Relaxed crystal structures

Ba4OBr3Cl3 (P63mc), relaxed in r2SCAN+rVV10:
{"group": "P6_3mc", "cell": {"a": 10.306, "c": 7.409}, "sites": [["Ba", "2b", "1/3", "2/3", 0], ["Ba", "6c", 0.2002, 0.7998, 0.4459], ["O", "2b", "1/3", "2/3", 0.3368], ["Br", "6c", 0.143, 0.857, 0.0263], ["Cl", "6c", 0.4718, 0.5282, 0.7251]]}

Ba4OI3Cl3 (P63mc), relaxed in r2SCAN+rVV10:
{"group": "P6_3mc", "cell": {"a": 10.833, "c": 7.329}, "sites": [["Ba", "2b", "1/3", "2/3", 0], ["Ba", "6c", 0.2066, 0.7934, 0.4599], ["O", "2b", "1/3", "2/3", 0.3403], ["I", "6c", 0.1407, 0.8593, 0.0136], ["Cl", "6c", 0.4693, 0.5307, 0.726]]}

Ba3CaOCl6 (P63mc), relaxed in r2SCAN+rVV10:
{"group": "P6_3mc", "cell": {"a": 9.899, "c": 7.18}, "sites": [["Ca", "2b", "1/3", "2/3", 0], ["Ba", "6c", 0.1965, 0.8035, 0.439], ["O", "2b", "1/3", "2/3", 0.3035], ["Cl", "6c", 0.1484, 0.8516, 0.0304], ["Cl", "6c", 0.4618, 0.5382, 0.7466]]}

BaCa3OCl6 (P63mc), relaxed in r2SCAN+rVV10:
{"group": "P6_3mc", "cell": {"a": 9.103, "c": 7.134}, "sites": [["Ba", "2b", "1/3", "2/3", 0], ["Ca", "6c", 0.1973, 0.8027, 0.4285], ["O", "2b", "1/3", "2/3", 0.351], ["Cl", "6c", 0.131, 0.869, 0.0456], ["Cl", "6c", 0.4722, 0.5278, 0.697]]}

NaBa3Cl7 (P63), relaxed in r2SCAN+rVV10:
{"group": "P6_3", "cell": {"a": 10.902, "c": 6.345}, "sites": [["Na", "2b", "1/3", "2/3", 0], ["Ba", "6c", 0.1379, 0.7739, 0.5699], ["Cl", "2b", "1/3", "2/3", 0.3999], ["Cl", "6c", 0.1018, 0.8383, 0.0811], ["Cl", "6c", 0.4906, 0.5726, 0.8265]]}

Ba2HfWO7 (Ama2), relaxed in r2SCAN+rVV10:
{"group": "Ama2", "cell": {"a": 5.826, "b": 26.121, "c": 4.174}, "sites": [["Ba", "4b", 0.25, 0.0534, 0], ["Ba", "4b", 0.25, 0.3062, 0.4941], ["Hf", "4b", 0.25, 0.4422, 0.0084], ["W", "4b", 0.25, 0.1655, 0.4506], ["O", "4a", 0, 0, 0.5113], ["O", "4b", 0.25, 0.1616, 0.0172], ["O", "4b", 0.25, 0.4433, 0.5112], ["O", "8c", 0.02, 0.1106, 0.5168], ["O", "8c", 0.0228, 0.212, 0.5071]]}

Ba3WO5Cl2 (Imm2), relaxed in r2SCAN:
{"group": "Imm2", "cell": {"a": 6.112, "b": 18.038, "c": 4.092}, "sites": [["Ba", "2a", 0, 0, 0], ["Ba", "4d", 0, 0.3414, 0.4353], ["W", "2b", 0, 0.5, 0.9569], ["O", "2b", 0, 0.5, 0.403], ["O", "8e", 0.2148, 0.4263, 0.8877], ["Cl", "4d", 0, 0.2089, 0.9236]]}

Ba3WO5I2 (Imm2), relaxed in r2SCAN:
{"group": "Imm2", "cell": {"a": 6.647, "b": 18.788, "c": 4.353}, "sites": [["Ba", "2a", 0, 0, 0.01], ["Ba", "4d", 0, 0.3533, 0.3231], ["W", "2b", 0, 0.5, 0.8401], ["O", "2b", 0, 0.5, 0.2554], ["O", "8e", 0.1955, 0.4299, 0.7546], ["I", "4d", 0, 0.2014, 0.7984]]}

Ba3WO5Cl2 (Amm2), relaxed in r2SCAN+rVV10:
{"group": "Amm2", "cell": {"a": 5.827, "b": 5.829, "c": 13.435}, "sites": [["W", "2a", 0, 0, 0.042], ["O", "2a", 0, 0, 0.1709], ["O", "8f", 0.2221, 0.2224, 0.0024], ["Ba", "2b", 0.5, 0, 0.5989], ["Ba", "2b", 0.5, 0, 0.89], ["Ba", "2a", 0, 0, 0.3747], ["Cl", "2b", 0.5, 0, 0.2797], ["Cl", "2a", 0, 0, 0.7727]]}

Ba3WO5Cl2 (Imm2), relaxed in r2SCAN+rVV10:
{"group": "Imm2", "cell": {"a": 6.063, "b": 17.898, "c": 4.038}, "sites": [["Ba", "2a", 0, 0, 0], ["Ba", "4d", 0, 0.3407, 0.4505], ["W", "2b", 0, 0.5, 0.9745], ["O", "2b", 0, 0.5, 0.4283], ["O", "8e", 0.2173, 0.4256, 0.9119], ["Cl", "4d", 0, 0.2072, 0.9397]]}
